Relaxed structures from a DFT study of interstitial O in a stack of amorphous Al2O3 between Mo(110) electrodes

They can include metastable forms and reference structures, such as a clean host or a free molecule. Learned potentials proposed many of the starting structures, and made any amorphous part.

A periodic cell (Al66Mo80O100), relaxed in r2SCAN:
246
Lattice="10.3305 0 0 -0.961 10.8722 0 0.2817 -0.5914 27.2371" pbc="T T T"
Mo 8.926 1.446 0.035
Mo 3.62 2.845 0.018
Mo 8.73 4.214 0.007
Mo 0.813 6.162 0.034
Mo 8.542 6.876 0.047
Mo 5.461 10.574 0.025
Mo 6.091 4.988 0.083
Mo 5.09 1.217 2.128
Mo 2.426 1.892 2.062
Mo 4.869 3.926 2.146
Mo 7.02 8.656 2.127
Mo 4.37 9.347 2.119
Mo 1.737 9.993 2.092
Mo 7.77 0.497 2.175
Mo -0.161 2.526 2.172
Mo 7.513 3.191 2.186
Mo 2.248 4.562 2.159
Mo -0.357 5.192 2.172
Mo 7.297 5.957 2.202
Mo 4.629 6.621 2.201
Mo 2.004 7.252 2.181
Mo -0.634 7.942 2.194
Mo -0.883 10.662 2.173
Mo 3.746 0.287 4.158
Mo 1.256 0.798 4.394
Mo 8.96 1.481 4.432
Mo 6.332 2.2 4.372
Mo 3.663 2.874 4.395
Mo 1.042 3.506 4.372
Mo 8.735 4.201 4.418
Mo 6.091 4.882 4.414
Mo 3.45 5.577 4.412
Mo 0.814 6.24 4.406
Mo 8.487 6.926 4.379
Mo 5.851 7.601 4.435
Mo 3.208 8.286 4.406
Mo 0.578 8.951 4.412
Mo 8.241 9.647 4.424
Mo 5.647 10.325 4.381
O 3.892 10.252 5.488
Mo 5.192 1.131 6.645
Mo -0.134 2.494 6.644
Mo 2.263 4.547 6.633
Mo -0.356 5.18 6.571
Mo 7.287 5.86 6.628
Mo -0.606 7.923 6.622
Mo -0.849 10.647 6.641
Mo 7.815 0.455 6.703
Mo 2.48 1.829 6.658
Mo 7.578 3.188 6.657
Mo 4.912 3.825 6.679
Mo 4.681 6.561 6.655
Mo 2.007 7.217 6.671
Mo 7.058 8.625 6.661
Mo 1.748 9.936 6.718
Mo 4.472 9.095 6.965
Mo 3.375 5.423 8.749
Mo 8.536 6.842 8.651
Mo 3.883 0.111 8.832
Mo 9.173 1.453 8.812
Mo 3.75 2.741 8.822
Mo 0.548 8.973 8.774
Mo 1.365 0.73 8.923
Mo 6.29 2.073 8.927
Mo 0.992 3.589 8.87
Mo 8.809 4.215 8.862
Mo 5.997 4.908 8.911
Mo 0.711 6.271 8.947
Mo 5.888 7.461 8.886
Mo 3.247 8.076 8.927
Mo 8.275 9.595 8.99
Mo 5.698 10.367 8.982
O 7.212 3.685 9.995
O 2.714 3.994 10.235
O 9.821 3.042 10.292
O 1.29 7.645 10.444
O 4.398 7.733 10.808
O 1.196 0.993 11.036
O 3.033 10.607 11.03
Al 7.831 0.542 11.084
Al 4.993 1.367 11.147
Al 8.28 7.731 11.063
O 5.523 4.923 11.243
Al 4.476 9.501 11.233
Al 9.478 10.421 11.163
Al 5.318 6.55 11.71
Al 6.951 3.955 11.759
O 3.481 1.945 11.919
O 7.993 2.204 11.922
Al 2.614 3.432 11.902
Al 2.557 0.326 11.995
O 6.933 7.215 12.092
Al 0.789 8.002 12.114
Al 9.593 3.206 12.186
O 8.547 4.713 12.164
O 0.494 9.714 12.182
O 9.086 -0.1 12.325
O 9.499 7.318 12.416
O 0.979 3.652 12.552
O 5.898 1.033 12.744
O 4.051 9.442 12.99
O 6.31 3.5 13.405
O 3.274 4.139 13.408
Al 8.964 5.883 13.394
O 4.878 6.899 13.412
O 1.847 7.599 13.538
Al 7.417 2.078 13.644
O 2.991 0.225 13.761
Al 6.594 7.381 13.849
Al 4.8 0.24 13.882
Al 3.59 8.027 13.868
O 9.057 2.884 14.012
Al 7.924 10.35 14.013
Al 1.592 4.319 14.199
Al 4.78 3.695 14.277
O 0.13 5.571 14.277
O 7.008 8.942 14.283
O 7.615 6.11 14.552
O 7.759 0.696 14.729
O 10.44 -0.306 14.922
Al 1.892 -0.126 15.091
O 4.588 2.139 15.113
Al 1.161 6.799 15.053
O 1.037 3.116 15.301
O 5.17 5.058 15.367
O 2.388 5.579 15.364
O 4.394 10.428 15.373
O 3.797 7.859 15.616
Al 9.572 3.265 15.704
O 1.675 9.344 15.884
Al 3.924 6.118 16.033
Al 6.934 -0.11 16.145
Al 6.821 5.324 16.155
O 2.076 1.136 16.297
O 7.904 3.822 16.258
Al 9.872 -0.038 16.618
Al 3.752 1.613 16.569
Al 3.521 9.448 16.649
O 0.446 7.083 16.661
O 7.464 9.882 16.717
O 9.756 1.736 16.89
O 6.701 6.873 17.05
Al 1.389 2.708 17.095
O 6.791 1.236 17.305
O 0.212 4.151 17.25
Al 0.85 8.665 17.389
O 4.248 0.274 17.565
Al 6.718 8.507 17.643
O 5.202 9.524 17.565
O -0.273 10.016 17.599
O 3.172 2.909 17.679
Al 6.985 2.955 17.653
O 6.007 4.39 17.704
O 4.013 6.186 17.737
Al 0.388 5.735 17.907
O 2.61 8.666 18.094
Al 5.72 0.32 18.643
Al 9.534 1.932 18.679
O 8.282 3.149 18.92
Al 5.307 5.546 18.855
O 1.722 6.191 18.997
Al 3.247 7.187 18.992
O 0.868 2.338 19.064
O 9.496 5.953 19.14
O 9.38 0.277 19.195
O 0.353 8.428 19.189
O 5.56 2.163 19.259
Al 3.981 2.96 19.264
O 7.348 8.563 19.315
Al -0.552 9.947 19.445
Al 2.208 9.658 19.638
Al 8.375 4.763 19.682
O 4.946 7.175 19.74
O 3.969 4.618 19.845
O 3.76 10.303 19.948
O 1.886 -0.065 20.039
O 6.932 0.295 20.055
O 6.706 5.269 20.066
Al 0.811 7.044 20.312
Al 7.401 10.141 20.372
Al 1.582 1.615 20.51
Al 6.44 7.632 20.631
O 2.359 8.165 20.586
O 3.247 2.133 20.683
Al 6.509 1.884 20.892
O 9.039 9.84 21.152
O 9.118 4.594 21.334
Al 3.222 5.039 21.414
Al 4.741 10.094 21.398
O 8.107 2.045 21.505
O 6.285 9.187 21.469
O 5.636 3.309 21.628
O -0.357 7.468 21.617
O 1.911 6.145 21.673
Al 6.169 4.997 21.911
O 0.572 2.052 21.952
O 7.275 6.631 21.959
Al 9.348 2.999 22.105
O 4.602 5.871 22.136
Al 8.982 6.162 22.142
O 5.404 0.868 22.159
Al 4.193 2.438 22.252
Al 2.641 7.73 22.358
O 3.902 8.973 22.495
O 2.932 3.747 22.575
Al -0.457 9.077 22.578
O 1.375 -0.269 23.42
O 1.219 8.321 23.471
Al 0.676 1.33 23.648
O 8.394 8.89 23.637
O 9.264 3.511 23.787
O 6.164 4.747 23.76
Al 4.777 5.999 23.948
O 8.92 6.165 23.886
O 9.291 0.964 24.046
O 4.376 2.19 24.025
O 5.845 7.43 24.012
O 5.751 10.249 23.981
Al 5.489 0.727 24.074
O 3.316 7.153 24.069
Al 7.59 7.338 24.138
Al 4.609 8.796 24.192
Al 7.483 10.296 24.23
Al 2.369 3.961 24.268
O 1.157 5.317 24.425
O 6.723 1.983 24.692
O 1.467 2.505 24.703
Al 1.505 9.826 24.7
O 3.309 10.26 24.681
Al 5.484 3.439 24.845
O 3.901 4.682 24.901
Al 9.739 4.896 24.892
Al 1.656 7.038 24.866
Al 8.464 2.374 24.953
O 7.743 7.452 25.938
O 4.925 8.481 26.017
O 7.512 10.172 25.988
Mo 1.254 2.844 26.997
Mo 4.134 -0.331 27.053
Mo 6.557 1.734 27.137
Mo 3.739 5.02 27.103
Mo 0.858 8.397 27.118
Mo 1.516 0.175 27.223
Mo 6.094 7.063 27.199
Mo 3.466 7.621 27.225
Mo 8.593 8.965 27.212

A periodic cell (Al66Mo80O100), relaxed in r2SCAN:
246
Lattice="10.3305 0 0 -0.961 10.8722 0 0.2817 -0.5914 27.2371" pbc="T T T"
Mo 1.253 0.74 0.017
Mo 8.729 4.201 0.021
Mo 0.807 6.164 0.043
Mo 8.541 6.859 0.042
Mo 5.466 10.559 0.038
Mo 8.93 1.422 0.054
Mo 3.629 2.816 0.054
Mo 6.094 4.958 0.082
Mo 2.474 1.82 2.141
Mo 7.017 8.645 2.119
Mo 4.372 9.33 2.143
Mo 1.762 9.973 2.131
Mo 7.768 0.498 2.185
Mo 5.094 1.177 2.17
Mo -0.144 2.512 2.191
Mo 7.511 3.171 2.195
Mo 4.873 3.887 2.155
Mo 2.249 4.535 2.171
Mo -0.36 5.177 2.177
Mo 7.296 5.941 2.196
Mo 4.62 6.6 2.188
Mo 1.991 7.229 2.164
Mo -0.641 7.923 2.19
Mo -0.87 10.649 2.186
Mo 8.484 6.91 4.322
Mo 3.921 0.144 4.387
Mo 1.302 0.795 4.42
Mo 8.965 1.471 4.415
Mo 6.309 2.167 4.398
Mo 3.663 2.838 4.41
Mo 1.04 3.485 4.375
Mo 8.718 4.19 4.427
Mo 6.052 4.855 4.399
Mo 3.429 5.535 4.398
Mo 0.812 6.231 4.4
Mo 5.796 7.606 4.386
Mo 3.205 8.298 4.401
Mo 0.605 8.958 4.397
Mo 8.244 9.676 4.407
Mo 5.605 10.32 4.392
O 8.238 7.208 6.417
Mo 5.154 1.125 6.631
Mo -0.142 2.515 6.646
Mo 2.234 4.562 6.64
Mo -0.335 5.146 6.579
Mo 4.629 6.606 6.625
Mo 4.387 9.317 6.644
Mo -0.867 10.685 6.648
Mo 7.77 0.493 6.659
Mo 2.47 1.829 6.674
Mo 7.55 3.147 6.655
Mo 4.83 3.781 6.697
Mo 7.053 5.66 6.674
Mo 2.046 7.266 6.655
Mo -0.374 8.107 6.65
Mo 6.953 8.734 6.688
Mo 1.828 10.013 6.671
Mo 8.532 6.856 8.537
Mo 3.913 0.102 8.822
Mo 9.153 1.475 8.828
Mo 3.715 2.773 8.835
Mo 3.357 5.451 8.757
Mo 5.737 7.569 8.762
Mo 0.538 9.018 8.838
Mo 1.364 0.748 8.914
Mo 6.275 2.11 8.931
Mo 0.944 3.646 8.904
Mo 8.785 4.25 8.876
Mo 5.939 4.895 8.905
Mo 0.677 6.278 8.944
Mo 3.195 8.146 8.867
Mo 5.658 10.396 8.948
Mo 8.26 9.68 8.954
O 7.18 3.694 10.001
O 2.687 4.052 10.246
O 9.796 3.047 10.302
O 1.354 7.695 10.415
O 4.367 7.75 10.766
O 3.977 -0.221 11.036
O 1.176 1.014 11.038
Al 8.355 7.588 10.97
Al 7.817 0.531 11.082
Al 4.982 1.394 11.151
Al 4.435 9.513 11.176
Al 9.479 10.428 11.152
O 5.524 4.957 11.254
Al 5.349 6.602 11.649
Al 6.939 3.98 11.766
O 3.464 1.985 11.901
O 7.988 2.194 11.924
Al 2.608 3.476 11.908
Al 2.542 0.365 11.993
O 6.975 7.243 12.036
Al 0.825 8.018 12.096
Al 9.587 3.204 12.194
O 8.546 4.716 12.162
O 0.498 9.727 12.177
O 9.075 -0.13 12.305
O 9.553 7.286 12.367
O 0.971 3.666 12.562
O 5.882 1.044 12.744
O 4.047 9.428 12.951
O 6.304 3.51 13.402
O 3.272 4.168 13.415
Al 8.995 5.885 13.385
O 4.916 6.92 13.362
O 1.867 7.598 13.525
Al 7.405 2.086 13.643
O 3.002 0.244 13.754
Al 4.809 0.174 13.836
Al 6.627 7.39 13.798
Al 3.615 8.008 13.843
O 9.051 2.891 14.012
Al 7.925 10.351 14.003
Al 1.595 4.333 14.212
Al 4.782 3.73 14.287
O 0.146 5.585 14.287
O 7.01 8.945 14.278
O 7.638 6.127 14.526
O 7.76 0.699 14.716
O 10.444 -0.294 14.91
Al 1.899 -0.116 15.085
Al 1.178 6.82 15.056
O 4.595 2.22 15.169
O 1.035 3.125 15.306
O 5.188 5.107 15.354
O 2.395 5.593 15.381
O 4.394 10.441 15.358
O 3.807 7.869 15.596
Al 9.571 3.276 15.703
O 1.671 9.342 15.872
Al 3.934 6.137 16.04
Al 6.935 -0.097 16.138
Al 6.833 5.352 16.143
O 7.905 3.841 16.25
O 2.075 1.14 16.296
Al 9.879 -0.029 16.608
Al 3.748 1.634 16.574
Al 3.523 9.458 16.639
O 0.447 7.09 16.663
O 7.467 9.897 16.71
O 9.757 1.743 16.892
O 6.731 6.888 17.047
Al 1.378 2.709 17.102
O 6.796 1.247 17.304
O 0.204 4.157 17.253
Al 0.85 8.671 17.386
O 4.25 0.281 17.552
Al 6.984 2.971 17.636
Al 6.727 8.52 17.637
O 5.205 9.531 17.552
O -0.275 10.02 17.596
O 3.15 2.91 17.7
O 6.007 4.404 17.7
O 4.027 6.207 17.741
Al 0.397 5.739 17.906
O 2.61 8.673 18.087
Al 5.715 0.326 18.638
Al 9.521 1.932 18.683
O 8.275 3.158 18.915
Al 5.307 5.546 18.864
O 1.732 6.196 18.991
Al 3.251 7.198 18.997
O 0.852 2.343 19.075
O 9.376 0.278 19.199
O 9.523 5.954 19.165
O 0.357 8.434 19.189
O 5.549 2.16 19.262
Al 3.973 2.959 19.271
O 7.348 8.567 19.316
Al -0.557 9.949 19.445
Al 2.198 9.656 19.638
Al 8.382 4.766 19.687
O 3.972 4.618 19.849
O 4.947 7.176 19.753
O 3.754 10.301 19.942
O 1.881 -0.062 20.039
O 6.925 0.291 20.05
O 6.713 5.277 20.072
Al 0.802 7.036 20.304
Al 7.398 10.143 20.375
Al 1.574 1.616 20.515
Al 6.446 7.631 20.634
O 2.358 8.162 20.585
O 3.24 2.132 20.689
Al 6.506 1.88 20.888
O 9.037 9.838 21.154
O 9.113 4.587 21.343
Al 3.222 5.036 21.419
Al 4.736 10.088 21.392
O 8.107 2.037 21.497
O 6.283 9.187 21.471
O 5.637 3.305 21.631
O -0.355 7.466 21.621
O 1.909 6.141 21.673
Al 6.17 4.993 21.918
O 0.568 2.045 21.962
O 7.28 6.631 21.973
Al 9.344 2.99 22.113
O 4.603 5.864 22.143
Al 8.989 6.157 22.149
O 5.404 0.861 22.158
Al 4.191 2.433 22.252
Al 2.637 7.725 22.359
O 3.899 8.969 22.497
O 2.931 3.743 22.578
Al -0.461 9.073 22.581
O 1.373 -0.278 23.427
O 1.219 8.311 23.484
O 8.393 8.881 23.64
Al 0.674 1.322 23.655
O 9.26 3.498 23.797
O 6.16 4.736 23.769
O 8.927 6.154 23.892
O 4.373 2.179 24.023
Al 4.774 5.989 23.956
O 5.842 7.421 24.02
O 5.75 10.241 23.985
Al 5.488 0.718 24.07
O 9.288 0.952 24.052
O 3.316 7.145 24.071
Al 7.589 7.324 24.135
Al 4.608 8.788 24.194
Al 7.482 10.285 24.236
Al 2.366 3.941 24.272
O 1.16 5.301 24.443
O 6.718 1.972 24.704
O 1.471 2.487 24.712
Al 1.508 9.818 24.703
O 3.308 10.253 24.688
Al 5.472 3.425 24.851
O 3.895 4.668 24.905
Al 9.739 4.88 24.901
Al 1.661 7.024 24.871
Al 8.461 2.359 24.965
O 7.746 7.438 25.937
O 4.926 8.477 26.022
O 7.512 10.16 25.994
Mo 4.154 -0.362 27.082
Mo 1.273 2.808 27.051
Mo 3.753 4.994 27.108
Mo 0.87 8.396 27.128
Mo 6.559 1.71 27.151
Mo 6.09 7.046 27.194
Mo 3.472 7.61 27.233
Mo 8.595 8.95 27.22

A periodic cell (Al66Mo80O100), relaxed in r2SCAN:
246
Lattice="10.3305 0 0 -0.961 10.8722 0 0.2817 -0.5914 27.2371" pbc="T T T"
Mo 1.261 0.727 0.009
Mo 8.935 1.419 0.047
Mo 3.644 2.804 0.05
Mo 8.737 4.19 0.019
Mo 0.809 6.144 0.043
Mo 8.276 9.53 0.005
Mo 5.472 10.545 0.043
Mo 6.109 4.949 0.097
Mo 8.535 6.853 0.053
Mo 2.486 1.813 2.15
Mo 7.012 8.635 2.105
Mo 4.342 9.321 2.131
Mo 1.772 9.958 2.133
Mo 7.786 0.516 2.184
Mo 5.101 1.166 2.173
Mo -0.13 2.512 2.19
Mo 7.52 3.16 2.198
Mo 4.87 3.859 2.166
Mo 2.251 4.515 2.176
Mo -0.364 5.165 2.172
Mo 7.286 5.919 2.207
Mo 4.592 6.552 2.177
Mo 1.977 7.21 2.165
Mo -0.63 7.918 2.193
Mo -0.839 10.658 2.173
Mo 3.945 0.139 4.399
Mo 1.378 0.829 4.428
Mo 8.976 1.483 4.433
Mo 6.329 2.162 4.413
Mo 3.692 2.828 4.422
Mo 1.026 3.472 4.394
Mo 8.726 4.213 4.425
Mo 6.064 4.83 4.423
Mo 3.364 5.458 4.418
Mo 0.775 6.223 4.404
Mo 8.524 6.873 4.373
Mo 5.585 7.364 4.413
Mo 3.175 8.259 4.412
O 6.911 8.767 4.423
Mo 0.619 8.964 4.418
Mo 5.57 10.339 4.396
Mo 8.53 9.82 4.451
Mo 5.161 1.107 6.649
Mo -0.377 5.181 6.59
Mo 7.247 5.853 6.625
Mo 4.618 6.578 6.649
Mo -0.611 7.929 6.644
Mo 7.01 8.644 6.637
Mo 7.791 0.498 6.69
Mo 2.501 1.826 6.682
Mo -0.129 2.514 6.656
Mo 7.566 3.188 6.668
Mo 4.894 3.821 6.702
Mo 2.246 4.547 6.651
Mo 1.979 7.235 6.668
Mo 4.356 9.286 6.663
Mo 1.776 9.952 6.683
Mo -0.838 10.679 6.673
Mo 8.524 6.862 8.63
Mo 5.802 7.595 8.74
Mo 3.917 0.099 8.829
Mo 9.162 1.466 8.812
Mo 3.74 2.771 8.84
Mo 3.37 5.465 8.757
Mo 0.522 8.986 8.804
Mo 1.382 0.729 8.927
Mo 6.28 2.106 8.944
Mo 0.968 3.628 8.885
Mo 8.793 4.24 8.867
Mo 5.996 4.922 8.885
Mo 3.194 8.145 8.876
Mo 5.659 10.385 8.926
Mo 0.687 6.282 8.95
Mo 8.252 9.624 8.968
O 7.197 3.7 9.995
O 2.71 4.044 10.24
O 9.809 3.063 10.292
O 1.329 7.69 10.426
O 4.366 7.756 10.761
O 3.992 -0.217 11.035
O 1.186 1.022 11.04
Al 8.307 7.734 11.039
Al 7.826 0.538 11.065
Al 9.48 10.442 11.149
Al 4.99 1.405 11.16
O 5.533 4.978 11.207
Al 4.451 9.516 11.18
Al 5.336 6.609 11.654
Al 6.935 3.99 11.752
O 3.468 1.984 11.911
O 7.99 2.201 11.915
Al 2.605 3.473 11.903
Al 2.549 0.364 11.994
O 6.948 7.259 12.063
Al 0.807 8.027 12.102
Al 9.582 3.216 12.185
O 8.54 4.728 12.156
O 0.498 9.738 12.177
O 9.076 -0.117 12.309
O 9.522 7.326 12.392
O 0.969 3.671 12.554
O 5.888 1.041 12.75
O 4.05 9.425 12.953
O 6.291 3.517 13.382
O 3.266 4.172 13.41
Al 8.976 5.899 13.381
O 4.892 6.909 13.368
O 1.852 7.606 13.528
Al 7.399 2.09 13.632
O 3.006 0.239 13.755
Al 4.811 0.171 13.838
Al 6.6 7.393 13.824
Al 3.599 8.009 13.845
O 9.042 2.902 14.007
Al 7.919 10.358 14.005
Al 1.587 4.337 14.204
Al 4.775 3.731 14.284
O 0.133 5.591 14.277
O 6.997 8.954 14.281
O 7.623 6.128 14.53
O 7.758 0.709 14.719
O 10.44 -0.294 14.911
Al 1.897 -0.116 15.083
Al 1.163 6.821 15.054
O 4.594 2.224 15.169
O 1.027 3.13 15.3
O 5.18 5.105 15.356
O 2.386 5.598 15.374
O 4.392 10.443 15.361
O 3.803 7.872 15.596
Al 9.564 3.279 15.698
O 1.668 9.345 15.875
Al 3.925 6.138 16.039
Al 6.933 -0.092 16.139
Al 6.825 5.351 16.147
O 2.072 1.145 16.289
O 7.899 3.841 16.25
Al 9.876 -0.027 16.609
Al 3.745 1.636 16.573
Al 3.52 9.46 16.641
O 0.439 7.092 16.662
O 7.464 9.901 16.712
O 9.756 1.746 16.893
O 6.722 6.894 17.038
Al 1.372 2.712 17.096
O 6.793 1.248 17.307
O 0.2 4.159 17.25
Al 0.846 8.673 17.387
O 4.246 0.283 17.554
Al 6.98 2.972 17.638
Al 6.722 8.522 17.637
O 5.2 9.534 17.555
O -0.276 10.025 17.597
O 3.145 2.91 17.7
O 6.006 4.408 17.704
O 4.019 6.204 17.741
Al 0.39 5.741 17.906
O 2.606 8.675 18.088
Al 5.712 0.325 18.64
Al 9.518 1.932 18.684
O 8.27 3.158 18.916
Al 5.297 5.544 18.868
O 1.726 6.198 18.99
Al 3.245 7.198 18.996
O 0.847 2.344 19.079
O 9.37 0.277 19.199
O 9.515 5.954 19.164
O 0.35 8.434 19.188
O 5.546 2.16 19.264
Al 3.966 2.955 19.273
O 7.343 8.563 19.315
Al -0.561 9.95 19.445
Al 2.195 9.657 19.64
Al 8.376 4.766 19.689
O 4.938 7.174 19.754
O 3.967 4.614 19.851
O 3.75 10.301 19.944
O 1.877 -0.062 20.04
O 6.922 0.288 20.053
O 6.708 5.285 20.075
Al 0.798 7.037 20.304
Al 7.393 10.138 20.375
Al 1.569 1.615 20.517
Al 6.442 7.621 20.633
O 2.35 8.164 20.586
O 3.236 2.129 20.692
Al 6.503 1.878 20.891
O 9.033 9.835 21.154
O 9.11 4.584 21.344
Al 3.22 5.034 21.422
Al 4.733 10.085 21.393
O 8.104 2.035 21.499
O 6.279 9.179 21.469
O 5.636 3.304 21.634
O -0.359 7.463 21.62
O 1.908 6.14 21.672
Al 6.17 4.991 21.926
O 0.565 2.042 21.965
O 7.279 6.628 21.98
Al 9.341 2.987 22.114
O 4.602 5.86 22.146
O 5.4 0.86 22.16
Al 8.989 6.153 22.151
Al 4.19 2.431 22.256
Al 2.632 7.724 22.36
O 3.895 8.967 22.497
O 2.928 3.74 22.58
Al -0.463 9.069 22.581
O 1.371 -0.284 23.429
O 1.215 8.306 23.483
O 8.39 8.874 23.64
Al 0.67 1.315 23.658
O 9.257 3.492 23.799
O 6.159 4.735 23.776
O 8.928 6.148 23.894
O 4.371 2.178 24.027
Al 4.772 5.987 23.959
O 5.84 7.419 24.022
O 5.748 10.238 23.983
Al 5.486 0.716 24.073
O 9.284 0.946 24.055
O 3.313 7.142 24.071
Al 7.587 7.317 24.135
Al 4.606 8.786 24.194
Al 7.479 10.277 24.237
Al 2.365 3.935 24.274
O 1.159 5.295 24.441
O 6.714 1.97 24.706
O 1.469 2.48 24.715
Al 1.505 9.808 24.707
O 3.306 10.251 24.691
Al 5.47 3.425 24.86
O 3.894 4.665 24.904
Al 9.739 4.875 24.901
Al 1.659 7.019 24.872
Al 8.456 2.354 24.966
O 7.749 7.426 25.936
O 4.921 8.473 26.023
O 7.51 10.149 25.994
Mo 1.273 2.806 27.047
Mo 4.166 -0.369 27.085
Mo 3.748 4.983 27.105
Mo 0.873 8.382 27.131
Mo 6.564 1.699 27.159
Mo 6.094 7.073 27.21
Mo 3.463 7.597 27.227
